Relaxed structures from a DFT study of these cases:
- tricarbonyl(trimethylenemethane)ruthenium adsorbed on a full inhibitor layer of (dimethylamino)trimethylsilane (bound by SiMe3(NMe2) → SiC5H14N* + ½ H2; 2.0 per nm²) on bare Mo(110)
- the reaction Ru(tmm)(CO)3 → C7H5O3Ru* + H* (by C-H scission; Ru(tmm)(CO)3 = tricarbonyl(trimethylenemethane)ruthenium) at a full inhibitor layer of (dimethylamino)trimethylsilane (bound by SiMe3(NMe2) → SiC5H14N* + ½ H2; 2.0 per nm²) on bare Mo(110)
- the reaction Ru(tmm)(CO)3 → Ru(tmm)(CO)3* (between the inhibitors; Ru(tmm)(CO)3 = tricarbonyl(trimethylenemethane)ruthenium) at a full inhibitor layer of (dimethylamino)trimethylsilane (bound by SiMe3(NMe2) → SiC5H14N* + ½ H2; 2.0 per nm²) on bare Mo(110)
- tricarbonyl(trimethylenemethane)ruthenium adsorbed on a full inhibitor layer of (dimethylamino)trimethylsilane (bound by SiMe3(NMe2) → SiC5H14N* + ½ H2; 2.0 per nm²), less one molecule per cell, on bare Mo(110)
- the reaction Ru(tmm)(CO)3 → Ru(tmm)(CO)2* + CO* (Ru(tmm)(CO)3 = tricarbonyl(trimethylenemethane)ruthenium) at a full inhibitor layer of (dimethylamino)trimethylsilane (bound by SiMe3(NMe2) → SiC5H14N* + ½ H2; 2.0 per nm²), less one molecule per cell, on bare Mo(110)

They can include metastable forms and reference structures, such as a clean host or a free molecule. Learned potentials proposed many of the starting structures, and made any amorphous part.

A slab (C22H48Mo88N3O3RuSi3), relaxed in r2SCAN+rVV10 with the first 44 atoms held:
168
Lattice="12.9631 0 0 -6.1003 11.8623 0 0 0 27.5" pbc="T T F"
Mo 6.482 0 6
Mo 9.15 0.539 6
Mo 11.819 1.078 6
Mo 1.525 1.618 6
Mo 4.194 2.157 6
Mo 6.863 2.696 6
Mo 9.532 3.235 6
Mo -0.762 3.774 6
Mo 1.906 4.314 6
Mo 4.575 4.853 6
Mo 7.244 5.392 6
Mo -3.05 5.931 6
Mo -0.381 6.47 6
Mo 2.288 7.01 6
Mo 4.957 7.549 6
Mo 7.625 8.088 6
Mo -2.669 8.627 6
Mo 0 9.166 6
Mo 2.669 9.706 6
Mo 5.338 10.245 6
Mo -4.957 10.784 6
Mo -2.288 11.323 6
Mo 0 0 8.223
Mo 2.669 0.539 8.223
Mo 5.338 1.078 8.223
Mo 8.007 1.618 8.223
Mo 10.676 2.157 8.223
Mo 0.381 2.696 8.223
Mo 3.05 3.235 8.223
Mo 5.719 3.774 8.223
Mo 8.388 4.314 8.223
Mo -1.906 4.853 8.223
Mo 0.763 5.392 8.223
Mo 3.431 5.931 8.223
Mo 6.1 6.47 8.223
Mo 8.769 7.01 8.223
Mo -1.525 7.549 8.223
Mo 1.144 8.088 8.223
Mo 3.813 8.627 8.223
Mo 6.482 9.166 8.223
Mo -3.813 9.706 8.223
Mo -1.144 10.245 8.223
Mo 1.525 10.784 8.223
Mo 4.194 11.323 8.223
Mo 6.473 0.005 10.44
Mo -0.76 3.759 10.411
Mo 4.572 4.848 10.445
Mo 7.61 8.101 10.435
Mo 9.146 0.528 10.466
Mo 11.816 1.07 10.458
Mo 1.533 1.618 10.467
Mo 4.17 2.132 10.49
Mo 6.877 2.706 10.47
Mo 9.539 3.24 10.46
Mo 1.9 4.314 10.462
Mo 7.245 5.396 10.47
Mo 9.907 5.91 10.468
Mo -0.388 6.458 10.469
Mo 2.297 7.028 10.457
Mo 4.962 7.542 10.452
Mo -2.679 8.614 10.466
Mo -0.003 9.177 10.458
Mo 2.676 9.713 10.468
Mo 5.334 10.228 10.46
Mo -4.936 10.803 10.491
Mo -2.287 11.316 10.464
Mo 5.358 1.08 12.585
Mo 8.022 1.633 12.568
Mo 10.699 2.191 12.577
Mo 0.358 2.68 12.594
Mo 3.089 3.271 12.627
Mo 5.702 3.774 12.588
Mo -1.951 4.889 12.616
Mo 0.779 5.413 12.559
Mo 3.426 5.91 12.587
Mo 6.13 6.434 12.56
Mo 8.77 6.983 12.588
Mo -1.479 7.564 12.627
Mo 1.14 8.096 12.588
Mo 6.484 9.158 12.583
Mo -3.814 9.695 12.576
Mo -1.13 10.243 12.55
Mo 4.163 11.371 12.63
Mo 6.813 11.828 12.59
Mo 3.829 8.587 12.692
Mo 1.558 10.74 12.664
Mo 8.341 4.242 12.774
Mo 2.672 0.546 12.851
C -2.594 6.355 14.327
C 1.885 2.392 14.388
H 9.389 6.945 14.513
H 0.877 2.902 14.566
C 2.689 11.208 14.59
H 2.593 3.223 14.696
H 3.766 11.562 14.686
H -1.851 7.053 14.796
H 6.071 8.426 15.016
H 8.257 0.174 15.081
H 0.795 8.086 15.138
N 3.962 8.584 15.093
H -2.788 9.65 15.126
H -1.04 11.274 15.106
N 8.386 4.337 15.193
H 2.836 6.795 15.229
N -3.103 11.728 15.233
H 12.682 0.036 15.311
H 11.234 2.885 15.316
H 4.592 6.581 15.287
H -4.492 10.135 15.298
H 5.461 10.075 15.286
H 4.7 1.123 15.371
H 9.022 2.321 15.36
H 6.318 4.713 15.367
H 7.323 6.167 15.385
H 7.272 2.573 15.475
C 5.3 9.027 15.533
C 4.393 0.105 15.637
Si 9.996 5.057 15.624
C 3.764 7.219 15.616
C -3.471 10.36 15.619
C 7.26 5.133 15.734
Si 2.679 9.719 15.694
Si 1.904 1.164 15.775
C 8.248 2.978 15.762
C -1.747 3.705 16.038
H -0.742 4.133 16.042
C 1.096 8.759 15.951
H 0.266 9.455 16.105
C 0.226 0.467 16.182
O 1.461 5.15 16.439
H -0.412 1.271 16.557
H 5.434 8.883 16.615
H 3.734 7.211 16.718
H -3.39 10.206 16.706
H -1.576 11.824 16.719
H 7.258 5.116 16.833
H 8.319 2.996 16.86
H 1.202 8.157 16.859
H 11 3.308 17.036
H -5.803 11.563 16.96
H 3.49 2.503 17.179
C 9.799 5.998 17.245
H 9.146 6.87 17.156
C 2.575 1.931 17.352
C 3.173 10.244 17.438
C 1.232 5.435 17.523
H -2.175 6.362 17.538
H 4.05 10.896 17.45
H 1.826 2.616 17.759
H 2.343 10.802 17.882
H 2.781 1.179 18.119
H 9.43 5.371 18.061
H 3.372 9.389 18.092
H 3.645 6.618 19.091
O -0.713 8.399 19.08
C -0.122 7.422 19.157
H 3.262 4.209 19.445
Ru 0.91 5.823 19.37
C -0.566 4.628 19.579
O -1.427 3.893 19.747
C 2.869 6.822 19.82
H 2.773 7.853 20.137
C 2.502 4.465 20.173
C 2.488 5.784 20.725
H 2.117 3.644 20.766
C 1.359 6.085 21.55
H 1.23 7.099 21.907
H 0.948 5.303 22.176

A slab (C22H48Mo88N3O3RuSi3), relaxed in r2SCAN+rVV10 with the first 44 atoms held:
168
Lattice="12.9631 0 0 -6.1003 11.8623 0 0 0 27.5" pbc="T T F"
Mo 6.482 0 6
Mo 9.15 0.539 6
Mo 11.819 1.078 6
Mo 1.525 1.618 6
Mo 4.194 2.157 6
Mo 6.863 2.696 6
Mo 9.532 3.235 6
Mo -0.762 3.774 6
Mo 1.906 4.314 6
Mo 4.575 4.853 6
Mo 7.244 5.392 6
Mo -3.05 5.931 6
Mo -0.381 6.47 6
Mo 2.288 7.01 6
Mo 4.957 7.549 6
Mo 7.625 8.088 6
Mo -2.669 8.627 6
Mo 0 9.166 6
Mo 2.669 9.706 6
Mo 5.338 10.245 6
Mo -4.957 10.784 6
Mo -2.288 11.323 6
Mo 0 0 8.223
Mo 2.669 0.539 8.223
Mo 5.338 1.078 8.223
Mo 8.007 1.618 8.223
Mo 10.676 2.157 8.223
Mo 0.381 2.696 8.223
Mo 3.05 3.235 8.223
Mo 5.719 3.774 8.223
Mo 8.388 4.314 8.223
Mo -1.906 4.853 8.223
Mo 0.763 5.392 8.223
Mo 3.431 5.931 8.223
Mo 6.1 6.47 8.223
Mo 8.769 7.01 8.223
Mo -1.525 7.549 8.223
Mo 1.144 8.088 8.223
Mo 3.813 8.627 8.223
Mo 6.482 9.166 8.223
Mo -3.813 9.706 8.223
Mo -1.144 10.245 8.223
Mo 1.525 10.784 8.223
Mo 4.194 11.323 8.223
Mo 6.476 0.004 10.441
Mo -0.759 3.76 10.412
Mo 4.573 4.849 10.442
Mo 7.609 8.101 10.435
Mo 9.146 0.53 10.465
Mo 11.818 1.073 10.455
Mo 1.534 1.619 10.467
Mo 4.17 2.131 10.487
Mo 6.877 2.707 10.468
Mo 9.54 3.239 10.46
Mo 1.898 4.315 10.461
Mo 7.243 5.394 10.466
Mo 9.907 5.909 10.467
Mo -0.389 6.46 10.469
Mo 2.298 7.028 10.456
Mo 4.961 7.542 10.45
Mo -2.677 8.614 10.467
Mo -0.003 9.178 10.457
Mo 2.674 9.713 10.468
Mo 5.332 10.228 10.457
Mo -4.935 10.803 10.485
Mo -2.287 11.316 10.463
Mo 5.35 1.082 12.582
Mo 8.019 1.632 12.569
Mo 10.705 2.195 12.578
Mo 0.363 2.675 12.6
Mo 3.091 3.274 12.624
Mo 5.703 3.774 12.586
Mo -1.95 4.889 12.615
Mo 0.781 5.414 12.561
Mo 3.428 5.913 12.587
Mo 6.128 6.435 12.563
Mo 8.764 6.975 12.582
Mo -1.478 7.564 12.627
Mo 1.145 8.101 12.589
Mo 6.476 9.159 12.574
Mo -3.817 9.693 12.573
Mo -1.131 10.251 12.558
Mo 4.168 11.372 12.623
Mo 6.812 11.838 12.58
Mo 3.825 8.584 12.698
Mo 1.559 10.738 12.665
Mo 8.342 4.24 12.773
Mo 2.667 0.554 12.861
C -2.601 6.355 14.326
C 1.916 2.386 14.388
H 9.379 6.941 14.504
H 0.891 2.859 14.57
C 2.695 11.236 14.579
H 2.6 3.241 14.685
H 3.771 11.602 14.666
H -1.862 7.06 14.792
H -3.221 9.535 14.937
H 6.103 8.458 14.999
H 8.262 0.203 15.069
N 3.996 8.626 15.097
H -1.242 10.817 15.096
N 8.384 4.335 15.189
H 0.813 8.145 15.199
H 5.503 10.118 15.24
N -3.191 11.624 15.221
H 11.238 2.89 15.336
H 4.627 6.623 15.302
H 2.872 6.84 15.279
H -4.817 10.272 15.271
H 4.808 0.698 15.392
H 9.036 2.325 15.36
H 6.312 4.696 15.363
H 7.308 6.157 15.382
H 12.627 0.344 15.543
H 7.283 2.562 15.47
C 5.34 9.074 15.512
C -3.759 10.306 15.525
Si 9.989 5.062 15.626
C 3.807 7.266 15.642
C -1.779 11.612 15.633
C 7.252 5.123 15.731
Si 2.718 9.763 15.705
Si 1.999 1.184 15.797
C 8.255 2.974 15.759
C -1.745 3.721 16.044
H -0.743 4.155 16.033
C 1.149 8.797 16.014
H 0.331 9.491 16.224
C 0.305 0.66 16.374
O 1.467 5.166 16.459
H 5.487 8.952 16.595
H -3.624 10.037 16.585
H 3.802 7.274 16.744
H -1.684 11.418 16.713
H -0.183 1.516 16.849
H 7.249 5.105 16.83
H 3.85 2.407 16.945
H 8.323 2.994 16.857
H 1.296 8.178 16.905
H 11.013 3.338 17.05
H 9.122 6.872 17.15
H -5.743 11.715 17.109
C 2.905 1.95 17.249
C 9.777 6.003 17.245
C 3.248 10.319 17.429
H 4.118 10.981 17.409
C 1.212 5.462 17.534
H -2.2 6.37 17.545
H 2.277 2.738 17.675
H 2.423 10.876 17.885
H 3.111 1.226 18.042
H 9.404 5.375 18.058
H 3.473 9.478 18.091
O -0.776 8.446 18.989
H 3.597 6.685 19.095
C -0.177 7.477 19.098
Ru 0.863 5.891 19.366
H 3.223 4.289 19.529
C -0.607 4.691 19.587
O -1.467 3.956 19.761
C 2.812 6.912 19.807
H 2.708 7.953 20.087
C 2.449 4.566 20.235
C 2.423 5.903 20.742
H 2.059 3.765 20.851
C 1.283 6.226 21.542
H 1.146 7.252 21.862
H 0.867 5.465 22.189

A slab (C22H48Mo88N3O3RuSi3), relaxed in r2SCAN+rVV10 with the first 44 atoms held:
168
Lattice="12.9631 0 0 -6.1003 11.8623 0 0 0 27.5" pbc="T T F"
Mo 6.482 0 6
Mo 9.15 0.539 6
Mo 11.819 1.078 6
Mo 1.525 1.618 6
Mo 4.194 2.157 6
Mo 6.863 2.696 6
Mo 9.532 3.235 6
Mo -0.762 3.774 6
Mo 1.906 4.314 6
Mo 4.575 4.853 6
Mo 7.244 5.392 6
Mo -3.05 5.931 6
Mo -0.381 6.47 6
Mo 2.288 7.01 6
Mo 4.957 7.549 6
Mo 7.625 8.088 6
Mo -2.669 8.627 6
Mo 0 9.166 6
Mo 2.669 9.706 6
Mo 5.338 10.245 6
Mo -4.957 10.784 6
Mo -2.288 11.323 6
Mo 0 0 8.223
Mo 2.669 0.539 8.223
Mo 5.338 1.078 8.223
Mo 8.007 1.618 8.223
Mo 10.676 2.157 8.223
Mo 0.381 2.696 8.223
Mo 3.05 3.235 8.223
Mo 5.719 3.774 8.223
Mo 8.388 4.314 8.223
Mo -1.906 4.853 8.223
Mo 0.763 5.392 8.223
Mo 3.431 5.931 8.223
Mo 6.1 6.47 8.223
Mo 8.769 7.01 8.223
Mo -1.525 7.549 8.223
Mo 1.144 8.088 8.223
Mo 3.813 8.627 8.223
Mo 6.482 9.166 8.223
Mo -3.813 9.706 8.223
Mo -1.144 10.245 8.223
Mo 1.525 10.784 8.223
Mo 4.194 11.323 8.223
Mo 9.146 0.542 10.44
Mo 1.539 1.626 10.419
Mo 4.244 2.147 10.443
Mo 1.934 4.286 10.416
Mo -0.43 6.483 10.411
Mo -2.72 8.657 10.435
Mo 5.338 10.218 10.448
Mo 11.847 1.086 10.46
Mo 6.859 2.691 10.454
Mo 9.552 3.253 10.475
Mo -0.754 3.779 10.506
Mo 4.578 4.846 10.475
Mo 7.237 5.387 10.465
Mo 9.901 5.942 10.451
Mo 2.308 7.028 10.483
Mo 4.947 7.54 10.463
Mo 7.636 8.11 10.476
Mo 0.002 9.17 10.464
Mo 2.668 9.693 10.478
Mo -4.975 10.798 10.458
Mo -2.29 11.31 10.462
Mo 0.407 11.86 10.458
Mo 2.661 0.56 12.539
Mo 0.807 5.477 12.504
Mo -1.147 10.281 12.533
Mo 4.2 11.347 12.539
Mo 0.013 0.027 12.596
Mo 5.324 1.114 12.643
Mo 8.012 1.552 12.631
Mo 10.662 2.127 12.615
Mo 3.099 3.232 12.577
Mo 8.377 4.259 12.58
Mo 6.073 6.486 12.552
Mo 8.857 6.99 12.62
Mo -1.523 7.577 12.566
Mo 6.502 9.166 12.558
Mo 1.517 10.768 12.644
Mo 0.376 2.761 12.733
Mo 5.829 3.764 12.735
Mo 3.475 5.943 12.665
Mo 1.124 8.167 12.7
Mo -3.835 9.718 12.745
Mo 3.709 8.615 12.766
Mo -1.932 4.9 12.879
C 1.733 4.249 13.981
C -0.477 6.276 14.002
C -1.273 3.12 14.225
C 2.698 11.728 14.333
H 9.938 0.041 14.412
O 2.996 4.458 14.379
C 9.079 5.252 14.439
O -0.324 7.558 14.384
C 3.503 1.062 14.536
H 8.888 6.352 14.645
H 8.45 0.851 14.723
H 4.549 0.797 14.833
O 10.9 2.285 14.793
H 6.415 6.468 14.809
H 6.911 11.446 14.824
H 3.322 2.066 14.949
H 10.104 5.108 14.865
H 4.742 5.806 14.902
H -1.363 10.332 14.893
Ru -0.012 4.53 14.952
N -3.466 10.089 15.104
N 6.262 4.385 15.186
H -1.902 8.671 15.243
N 3.62 9.056 15.228
H 0.306 1.287 15.294
C 5.744 5.746 15.322
H 5.604 8.35 15.261
H 5.442 10.1 15.403
C 0.558 0.257 15.543
H 1.99 7.736 15.464
C -2.088 9.719 15.46
H 3.561 6.978 15.61
H -4.154 8.172 15.609
H 7.563 9.423 15.642
Si -3.701 11.822 15.572
Si 7.99 4.444 15.749
C 5.01 9.149 15.712
H 0.447 9.345 15.733
Si 2.66 10.521 15.743
H 4.399 3.662 15.846
H 5.705 2.465 15.878
C 2.996 7.873 15.851
C -4.361 9.208 15.88
H 7.756 1.995 16.054
C 5.455 3.507 16.064
H 9.436 2.483 16.25
H 5.693 6.083 16.367
C 0.98 10.041 16.377
H 0.387 10.959 16.447
H 0.104 0.028 16.515
C 8.407 2.772 16.454
H -1.883 9.901 16.523
C 0.972 5.676 16.642
H 2.038 5.489 16.691
H 0.638 6.704 16.688
H 1.56 3.09 16.842
C 0.503 3.322 16.773
C -1.301 4.908 16.768
H -1.665 5.929 16.828
H 5.072 9.064 16.806
H -0.194 2.511 16.946
H -2.02 4.113 16.932
H 2.955 7.966 16.948
H 4.48 11.784 16.931
C 0.074 4.654 17.043
H 7.872 6.644 17.018
H -4.2 9.326 16.961
H 5.627 3.734 17.126
C 8.03 5.59 17.25
C 3.541 11.3 17.209
C 2.931 0.165 17.37
H 1.049 9.611 17.381
H 4.016 0.132 17.496
H 8.251 2.811 17.536
H 8.988 0.213 17.618
H 2.596 1.151 17.706
H 9.019 5.5 17.707
H 7.301 5.297 18.011
H 3.741 10.585 18.012
H -3.616 11.295 18.048

A slab (C22H48Mo88N3O3RuSi3), relaxed in r2SCAN+rVV10 with the first 44 atoms held:
168
Lattice="12.9631 0 0 -6.1003 11.8623 0 0 0 27.5" pbc="T T F"
Mo 6.482 0 6
Mo 9.15 0.539 6
Mo 11.819 1.078 6
Mo 1.525 1.618 6
Mo 4.194 2.157 6
Mo 6.863 2.696 6
Mo 9.532 3.235 6
Mo -0.762 3.774 6
Mo 1.906 4.314 6
Mo 4.575 4.853 6
Mo 7.244 5.392 6
Mo -3.05 5.931 6
Mo -0.381 6.47 6
Mo 2.288 7.01 6
Mo 4.957 7.549 6
Mo 7.625 8.088 6
Mo -2.669 8.627 6
Mo 0 9.166 6
Mo 2.669 9.706 6
Mo 5.338 10.245 6
Mo -4.957 10.784 6
Mo -2.288 11.323 6
Mo 0 0 8.223
Mo 2.669 0.539 8.223
Mo 5.338 1.078 8.223
Mo 8.007 1.618 8.223
Mo 10.676 2.157 8.223
Mo 0.381 2.696 8.223
Mo 3.05 3.235 8.223
Mo 5.719 3.774 8.223
Mo 8.388 4.314 8.223
Mo -1.906 4.853 8.223
Mo 0.763 5.392 8.223
Mo 3.431 5.931 8.223
Mo 6.1 6.47 8.223
Mo 8.769 7.01 8.223
Mo -1.525 7.549 8.223
Mo 1.144 8.088 8.223
Mo 3.813 8.627 8.223
Mo 6.482 9.166 8.223
Mo -3.813 9.706 8.223
Mo -1.144 10.245 8.223
Mo 1.525 10.784 8.223
Mo 4.194 11.323 8.223
Mo 6.478 0 10.449
Mo 11.824 1.085 10.426
Mo 4.198 2.133 10.446
Mo -0.743 3.764 10.417
Mo -0.385 6.464 10.431
Mo 7.611 8.115 10.442
Mo 9.132 0.536 10.461
Mo 1.548 1.623 10.462
Mo 6.876 2.719 10.475
Mo 9.536 3.245 10.471
Mo 1.9 4.314 10.451
Mo 4.579 4.843 10.458
Mo 7.255 5.394 10.487
Mo 9.909 5.925 10.47
Mo 2.315 7.025 10.468
Mo 4.967 7.547 10.456
Mo -2.694 8.639 10.466
Mo -0.008 9.145 10.487
Mo 2.681 9.703 10.472
Mo 5.309 10.222 10.47
Mo -4.954 10.807 10.462
Mo -2.295 11.308 10.472
Mo 8.046 1.619 12.548
Mo 3.434 5.976 12.541
Mo 0.014 0.013 12.557
Mo 5.341 1.079 12.58
Mo 10.71 2.162 12.56
Mo 0.351 2.697 12.593
Mo 3.041 3.292 12.58
Mo 5.694 3.778 12.58
Mo -1.981 4.844 12.61
Mo 0.75 5.35 12.577
Mo 6.093 6.495 12.586
Mo 8.736 6.916 12.615
Mo 1.112 8.104 12.616
Mo 6.521 9.17 12.579
Mo -3.77 9.643 12.644
Mo -1.121 10.287 12.641
Mo 4.25 11.368 12.561
Mo 2.615 0.591 12.726
Mo -1.477 7.53 12.691
Mo 1.54 10.736 12.689
Mo 3.808 8.641 12.844
Mo 8.391 4.282 12.868
H -0.013 11.4 13.75
C -2.129 9.13 14.187
C 1.407 3.618 14.351
C 9.561 5.548 14.377
C 3.387 10.422 14.437
H 2.531 3.781 14.514
H -2.265 5.519 14.518
H 9.316 6.642 14.571
C -0.142 7.693 14.574
H 0.632 8.521 14.595
H -3.157 9.314 14.621
H 3.916 11.407 14.633
H 7.741 1.319 14.807
H 5.898 2.923 14.805
H 0.987 4.544 14.806
H 2.328 10.627 14.768
H 4.804 5.814 14.988
H 5.966 7.172 14.982
C -1.455 8.176 15.03
H 12.409 0.483 15.159
N 2.474 0.982 15.158
H 9.391 1.889 15.233
N 7.902 3.396 15.216
H 0.192 6.846 15.17
N 3.927 7.695 15.237
H 6.649 9.449 15.198
H 4.565 0.701 15.34
H 2.418 6.216 15.258
H -4.829 11.102 15.315
C 8.331 2.013 15.448
H 4.03 2.392 15.423
C 5.047 6.783 15.445
H 11.723 2.047 15.498
Si 1.221 2.22 15.59
C 6.484 3.494 15.555
H 6.159 4.528 15.552
C 3.788 1.374 15.721
C -0.436 1.37 15.786
Si 4.171 9.378 15.78
H -3.141 10.913 15.826
C -4.001 11.579 15.832
Si 8.956 4.68 15.898
C 2.749 7.072 15.859
H 1.93 7.78 15.934
C 5.997 9.611 16.066
H -1.702 3.845 16.237
C -2.037 7.611 16.226
H -3.112 7.717 16.331
H 6.189 10.615 16.443
H 8.118 1.684 16.473
H 6.262 3.044 16.533
H -1.656 6.642 16.537
H 5.241 6.617 16.514
H 7.455 6.579 16.476
H 12.384 1.085 16.835
H 3.787 1.303 16.815
C 10.378 3.956 16.87
H 2.981 6.727 16.873
H 6.315 8.917 16.851
H -4.266 11.746 16.884
C 7.978 5.798 17.028
Ru -0.928 9.294 17.077
C 1.62 2.931 17.279
H 10.163 2.989 17.328
H 2.534 3.53 17.283
H 2.268 9.646 17.374
C 3.356 9.694 17.422
C -0.044 10.921 17.429
O 6.556 0.094 17.583
H 0.799 3.591 17.577
H 7.25 5.257 17.637
H -2.327 4.649 17.674
H 8.671 6.293 17.71
H 3.627 10.7 17.757
C 0.309 8.114 17.875
C -2.495 9.837 17.935
H 1.712 2.163 18.051
H 3.688 8.991 18.191
O 0.888 7.403 18.59
O -3.39 10.034 18.648

A slab (C22H48Mo88N3O3RuSi3), relaxed in r2SCAN+rVV10 with the first 44 atoms held:
168
Lattice="12.9631 0 0 -6.1003 11.8623 0 0 0 27.5" pbc="T T F"
Mo 6.482 0 6
Mo 9.15 0.539 6
Mo 11.819 1.078 6
Mo 1.525 1.618 6
Mo 4.194 2.157 6
Mo 6.863 2.696 6
Mo 9.532 3.235 6
Mo -0.762 3.774 6
Mo 1.906 4.314 6
Mo 4.575 4.853 6
Mo 7.244 5.392 6
Mo -3.05 5.931 6
Mo -0.381 6.47 6
Mo 2.288 7.01 6
Mo 4.957 7.549 6
Mo 7.625 8.088 6
Mo -2.669 8.627 6
Mo 0 9.166 6
Mo 2.669 9.706 6
Mo 5.338 10.245 6
Mo -4.957 10.784 6
Mo -2.288 11.323 6
Mo 0 0 8.223
Mo 2.669 0.539 8.223
Mo 5.338 1.078 8.223
Mo 8.007 1.618 8.223
Mo 10.676 2.157 8.223
Mo 0.381 2.696 8.223
Mo 3.05 3.235 8.223
Mo 5.719 3.774 8.223
Mo 8.388 4.314 8.223
Mo -1.906 4.853 8.223
Mo 0.763 5.392 8.223
Mo 3.431 5.931 8.223
Mo 6.1 6.47 8.223
Mo 8.769 7.01 8.223
Mo -1.525 7.549 8.223
Mo 1.144 8.088 8.223
Mo 3.813 8.627 8.223
Mo 6.482 9.166 8.223
Mo -3.813 9.706 8.223
Mo -1.144 10.245 8.223
Mo 1.525 10.784 8.223
Mo 4.194 11.323 8.223
Mo 6.478 0 10.438
Mo 11.823 1.078 10.427
Mo 4.197 2.138 10.449
Mo -0.745 3.765 10.411
Mo -0.38 6.47 10.424
Mo 7.616 8.113 10.442
Mo 9.134 0.535 10.46
Mo 1.552 1.624 10.466
Mo 6.871 2.717 10.471
Mo 9.525 3.242 10.461
Mo 1.906 4.311 10.463
Mo 4.573 4.837 10.473
Mo 7.25 5.393 10.488
Mo 9.909 5.925 10.466
Mo 2.319 7.031 10.472
Mo 4.966 7.544 10.463
Mo -2.691 8.637 10.466
Mo -0.006 9.147 10.484
Mo 2.684 9.704 10.464
Mo 5.311 10.221 10.474
Mo -4.951 10.804 10.461
Mo -2.296 11.309 10.471
Mo 8.045 1.624 12.549
Mo 5.333 1.099 12.57
Mo 10.709 2.147 12.567
Mo 0.291 2.677 12.556
Mo 5.675 3.775 12.583
Mo -1.971 4.851 12.578
Mo 0.772 5.369 12.576
Mo 3.427 5.973 12.556
Mo 6.089 6.488 12.594
Mo 8.739 6.908 12.614
Mo 1.124 8.105 12.622
Mo 6.536 9.171 12.568
Mo -3.761 9.632 12.647
Mo -1.118 10.282 12.628
Mo 4.251 11.375 12.569
Mo -6.077 11.855 12.58
Mo 2.638 0.61 12.714
Mo 2.99 3.284 12.651
Mo -1.46 7.529 12.698
Mo 1.539 10.73 12.671
Mo 8.395 4.265 12.844
Mo 3.834 8.644 12.874
H -0.005 11.399 13.718
C -2.12 9.133 14.185
C 1.36 3.628 14.336
C 9.581 5.499 14.359
C 3.292 10.487 14.423
H 0.338 3.116 14.491
H -2.237 5.529 14.47
H 9.29 6.566 14.606
C -0.129 7.704 14.594
H 0.633 8.537 14.625
H -3.142 9.335 14.631
H 3.796 11.493 14.592
H 7.54 1.276 14.746
H 1.142 4.653 14.734
H 2.222 10.681 14.728
H 5.866 3.071 14.874
H 5.323 6.166 14.909
C -1.455 8.173 15.033
N 2.637 1.029 15.156
H 9.251 1.658 15.165
N 7.939 3.318 15.157
H 2.866 6.148 15.184
H 0.208 6.855 15.186
H 6.239 7.673 15.191
N 4.123 7.85 15.243
H 0.657 0.299 15.265
H 4.725 1.334 15.342
H 6.523 9.992 15.285
H -4.192 10.913 15.336
C 8.212 1.897 15.383
C 5.357 7.106 15.493
H -1.895 11.504 15.456
C 6.566 3.578 15.571
H 6.357 4.642 15.574
C 1.644 0.054 15.667
C 3.952 0.665 15.73
Si 2.178 2.7 15.735
H 11.101 2.977 15.657
H 4.197 4.162 15.744
H 2.082 7.633 15.748
Si 9.13 4.474 15.833
C 3.004 7.062 15.78
Si 4.104 9.543 15.814
C 5.845 10.104 16.137
C -2.069 7.577 16.198
H -3.148 7.667 16.273
H 7.969 1.588 16.409
H 5.821 11.167 16.394
C 10.604 3.53 16.46
C 3.575 3.672 16.489
H -1.69 6.604 16.498
H 6.363 3.169 16.57
H 5.45 6.826 16.553
H 1.593 0.045 16.76
H 3.944 0.728 16.826
H 3.192 6.775 16.822
H 0.041 1.993 16.888
H -1.631 4.234 16.872
H 7.679 6.224 16.867
H 6.271 9.574 16.994
H 3.104 4.448 17.099
Ru -1.005 9.235 17.135
C 0.964 2.511 17.15
H 4.196 3.073 17.155
C 8.352 5.442 17.226
H 10.338 2.832 17.257
H 2.12 9.461 17.324
C 3.18 9.694 17.417
H 0.697 3.514 17.497
C -0.086 10.812 17.596
H 9.135 5.932 17.809
C -2.658 9.856 17.786
H 3.258 10.723 17.779
O 0.448 11.821 17.802
H 7.79 4.796 17.905
C 0.202 7.99 17.879
H 1.417 1.989 17.998
H 3.603 9.042 18.187
O -3.627 10.096 18.379
O 0.775 7.188 18.494
